Relaxed structures from a DFT study of the aqueous cleavage of the Si-O bond of SiF3-OSi(NH2)3 (a cluster model of silicon oxynitride) by HF2⁻; 3 further explicit waters

They can include metastable forms and fragments. Learned potentials proposed many of the starting structures.

The reactants' complex (5 F, 13 H, 3 N, 4 O and 2 Si atoms, charge -1, singlet), relaxed in B3LYP-D4 in a continuum of water:
27
pbc="F F F"
N 1.874 -0.046 1.545
Si 0.298 -0.717 1.364
N 0.169 -1.897 0.137
N -0.332 -1.376 2.797
O -0.572 0.597 0.812
Si -1.531 1.834 0.916
F -2.648 1.875 -0.207
F -2.341 1.812 2.291
F -0.784 3.234 0.92
F -0.19 2.202 -1.735
F -1.06 0.408 -2.869
O 2.278 1.176 -1.036
O -2.338 -1.41 -1.278
O 1.312 -0.963 -2.614
H 1.968 0.771 2.152
H 2.634 -0.696 1.75
H 0.598 -1.703 -0.774
H 0.333 -2.867 0.401
H -0.093 -0.971 3.7
H -1.257 -1.8 2.82
H -0.621 1.358 -2.275
H 2.184 0.778 -0.136
H 1.423 1.626 -1.204
H -1.578 -1.67 -0.711
H -1.946 -0.733 -1.872
H 1.78 -0.268 -2.098
H 0.44 -0.553 -2.797

The products' complex (5 F, 13 H, 3 N, 4 O and 2 Si atoms, charge -1, singlet), relaxed in B3LYP-D4 in a continuum of water:
27
pbc="F F F"
N 0.115 -0.928 1.399
Si 1.666 0.018 1.106
N 3.026 -0.959 0.929
N 1.787 0.911 2.538
O 1.384 0.733 -0.324
Si -2.07 -0.114 -1.817
F -2.955 1.11 -2.605
F -3.119 -0.009 -0.438
F -1.163 -1.337 -1.016
F -1.049 -0.287 -3.201
F -3.102 -1.303 -2.462
O 1.665 -0.576 -2.837
O -0.995 1.091 -1.11
O -2.151 0.662 1.989
H -0.661 -0.322 1.763
H -0.269 -1.319 0.517
H 3.496 -1.399 1.715
H 3.3 -1.356 0.034
H 0.972 1.341 2.971
H 2.638 1.42 2.764
H 0.238 -1.697 2.067
H 0.705 -0.512 -3.022
H 0.42 0.907 -0.641
H -1.93 1.605 1.996
H -1.167 1.979 -1.448
H 1.742 -0.154 -1.957
H -2.523 0.496 1.092

An intermediate (5 F, 13 H, 3 N, 4 O and 2 Si atoms, charge -1, singlet), relaxed in B3LYP-D4 in a continuum of water:
27
pbc="F F F"
N -0.23 -1.701 0.518
Si 1.169 -0.728 1.18
N 2.66 -1.19 0.544
N 1.105 -1.077 2.831
O 0.79 0.771 0.7
Si 1.049 1.965 -0.419
F 0.695 3.174 0.726
F 1.461 0.815 -1.633
F 2.571 2.564 -0.55
F -2.518 -0.758 1.621
F -3.698 0.433 0.069
O -0.346 -1.178 -2.29
O -2.265 0.789 -2.187
O -0.182 2.506 -1.416
H -0.136 -2.705 0.708
H -0.316 -1.589 -0.521
H 2.985 -0.847 -0.357
H 3.133 -2.042 0.832
H 1.86 -0.787 3.45
H 0.219 -1.127 3.33
H -1.144 -1.389 0.933
H -3.124 -0.148 0.834
H 0.403 -0.552 -2.235
H -2.8 0.671 -1.368
H -1.128 -0.573 -2.308
H -0.651 3.273 -1.055
H -1.563 1.429 -1.938

An intermediate (5 F, 13 H, 3 N, 4 O and 2 Si atoms, charge -1, singlet), relaxed in B3LYP-D4 in a continuum of water:
27
pbc="F F F"
N 2.266 -0.932 -0.342
Si 0.612 -1.111 -0.664
N 0.002 -1.792 0.941
N 0.383 -2.197 -1.935
O -0.28 0.214 -0.849
Si -2.02 0.513 -1.056
F -2.385 -0.979 -0.264
F -2.064 1.302 0.485
F -1.666 1.995 -1.807
F -2.011 -0.296 -2.56
F -3.691 0.813 -1.223
O 1.055 -0.03 2.882
O 1.285 2.451 -0.738
O 0.087 2.268 1.802
H 2.916 -0.754 -1.105
H 2.589 -0.498 0.521
H -1.027 -1.759 0.926
H 0.291 -2.76 1.121
H -0.467 -2.158 -2.492
H 0.881 -3.078 -2.021
H 0.331 -1.21 1.749
H 0.721 -0.092 3.79
H 0.721 0.841 2.539
H 0.687 1.677 -0.886
H 0.868 3.182 -1.217
H 0.65 2.466 1.021
H -0.735 1.925 1.385

An intermediate (5 F, 13 H, 3 N, 4 O and 2 Si atoms, charge -1, singlet), relaxed in B3LYP-D4 in a continuum of water:
27
pbc="F F F"
N -0.204 0.587 2.516
Si 0.376 -0.225 1.161
N -0.651 -1.71 0.739
N 1.858 -0.961 1.54
O 0.282 0.634 -0.198
Si -1.082 1.22 -1.192
F -1.075 -0.248 -2.062
F -2.205 0.565 -0.072
F 0.035 1.92 -2.268
F -2.381 1.768 -2.157
F -1.892 2.983 1.956
O 0.984 -2.926 -1.292
O 2.166 -0.492 -1.89
O -1.139 2.773 -0.267
H -0.863 1.364 2.456
H -0.084 0.231 3.46
H -0.82 -2.34 1.53
H -1.562 -1.399 0.378
H 2.278 -1.653 0.923
H 2.572 -0.434 2.037
H -0.185 -2.263 -0.015
H 2.036 -0.211 -2.808
H 0.486 -3.253 -2.056
H 1.438 -2.109 -1.614
H 1.504 0.024 -1.369
H -0.325 3.286 -0.363
H -1.548 2.871 0.926

An intermediate (5 F, 13 H, 3 N, 4 O and 2 Si atoms, charge -1, singlet), relaxed in B3LYP-D4 in a continuum of water:
27
pbc="F F F"
N 2.356 -1.179 -0.882
Si 1.561 0.118 -0.159
N 2.348 1.568 -0.441
N 1.52 -0.401 1.605
O -0.057 0.293 -0.46
Si -1.271 1.742 0.201
F -0.154 1.851 1.497
F -0.29 2.821 -0.674
F -2.095 0.537 1.036
F -2.204 2.982 0.857
F -1.04 -1.869 -0.831
O -0.027 -2.768 1.418
O -2.28 1.475 -1.172
O -3.411 -0.955 -1.705
H 2.683 -1.12 -1.843
H 2.195 -2.143 -0.599
H 1.842 2.45 -0.428
H 3.359 1.665 -0.406
H 2.446 -0.525 2.032
H 0.993 -1.305 1.703
H -0.552 -0.645 -0.654
H -0.5 -2.519 0.581
H -0.721 -2.853 2.088
H -1.985 1.965 -1.951
H -2.622 -1.465 -1.415
H -3.104 -0.029 -1.545
H 1.007 0.308 2.147

An intermediate (5 F, 13 H, 3 N, 4 O and 2 Si atoms, charge -1, singlet), relaxed in B3LYP-D4 in a continuum of water:
27
pbc="F F F"
N 0.658 -2.885 -0.41
Si -0.297 -1.507 -0.604
N 0.789 -0.358 -1.507
N -1.707 -1.886 -1.443
O -0.718 -0.606 0.675
Si -0.521 0.008 2.179
F -0.93 -0.876 3.487
F 0.067 1.525 2.404
F 1.076 -0.575 2.307
F -2.086 0.67 2.151
F -0.376 1.982 -1.664
O 1.297 2.85 0.134
O 2.831 0.54 0.352
O -2.704 1.774 -0.445
H 1.647 -2.824 -0.175
H 0.305 0.584 -1.652
H 1.651 -0.141 -0.962
H 1.083 -0.712 -2.423
H -2.527 -1.286 -1.412
H -1.712 -2.512 -2.243
H 0.252 -3.76 -0.087
H 0.834 2.69 0.973
H 0.645 2.56 -0.565
H 2.402 0.121 1.121
H 2.381 1.417 0.28
H -2.52 1.367 0.419
H -1.819 1.841 -0.89

An intermediate (5 F, 13 H, 3 N, 4 O and 2 Si atoms, charge -1, singlet), relaxed in B3LYP-D4 in a continuum of water:
27
pbc="F F F"
N 1.799 0.519 0.073
Si 1.038 -1.122 -0.26
N 1.87 -2.098 0.856
N 1.361 -1.64 -1.833
O -0.511 -0.802 -0.036
Si -2.107 -0.816 -0.675
F -1.638 -1.736 -2.023
F -2.625 0.202 0.616
F -3.653 -0.631 -1.367
F -2.584 -2.191 0.177
F 0.046 2.322 -0.916
O -1.035 2.242 1.514
O -1.661 0.745 -1.673
O 1.058 1.054 2.797
H 1.247 1.277 -0.4
H 1.754 0.741 1.09
H 1.812 -3.111 0.779
H 1.975 -1.813 1.828
H 2.273 -1.934 -2.167
H 0.644 -1.615 -2.552
H -2.436 1.249 -1.966
H -1.655 1.51 1.315
H 2.779 0.587 -0.221
H 0.268 1.523 2.419
H -0.939 1.421 -1.339
H -0.6 2.395 0.638
H 1.52 1.721 3.325

An intermediate (5 F, 13 H, 3 N, 4 O and 2 Si atoms, charge -1, singlet), relaxed in B3LYP-D4 in a continuum of water:
27
pbc="F F F"
N -0.15 -0.24 -2.428
Si 0.179 0.874 -1.192
N 1.428 1.924 -1.675
N -1.367 1.482 -0.714
O 0.824 0.13 0.193
Si 1.358 0.832 1.868
F 1.81 1.439 3.369
F 0.342 2.147 1.547
F 2.312 -0.548 2.04
F 0.036 -0.011 2.559
F 2.628 1.633 1.082
O -1.798 -2.834 -0.069
O -2.296 -0.451 1.126
O 0.868 -2.432 0.02
H -0.956 -0.859 -2.384
H 0.602 -0.643 -2.981
H 2.078 2.254 -0.964
H 1.273 2.62 -2.401
H -1.347 2.218 -0.008
H -1.997 1.753 -1.469
H 0.872 -0.894 0.152
H -0.098 -2.671 -0.023
H -1.528 -0.361 1.727
H -2.09 0.212 0.415
H -2.126 -2.783 -0.979
H -2.048 -1.965 0.347
H 1.195 -2.825 0.844

An intermediate (5 F, 13 H, 3 N, 4 O and 2 Si atoms, charge -1, singlet), relaxed in B3LYP-D4 in a continuum of water:
27
pbc="F F F"
N 1.406 0.205 -0.658
Si 0.391 -1.151 -1.335
N 1.067 -2.676 -1.101
N 0.303 -0.777 -2.977
O -0.951 -1.016 -0.441
Si -1.887 -1.301 0.87
F -2.773 -2.528 0.146
F -1.317 -2.37 1.969
F -3.255 -0.419 1.017
F 1.356 -0.12 2.007
F -1.373 2.33 1.255
O 1.111 2.561 2.355
O -0.266 2.434 -1.095
O -1.097 -0.017 1.871
H 1.509 0.102 0.387
H 2.344 0.259 -1.069
H 0.924 -3.21 -0.247
H 1.868 -3.004 -1.634
H 0.185 0.18 -3.302
H -0.073 -1.447 -3.645
H 0.927 1.124 -0.824
H 0.203 2.609 1.981
H 1.319 1.601 2.285
H 0.134 3.31 -1.191
H -0.72 2.448 -0.206
H -1.268 0.978 1.6
H -0.07 -0.106 1.984
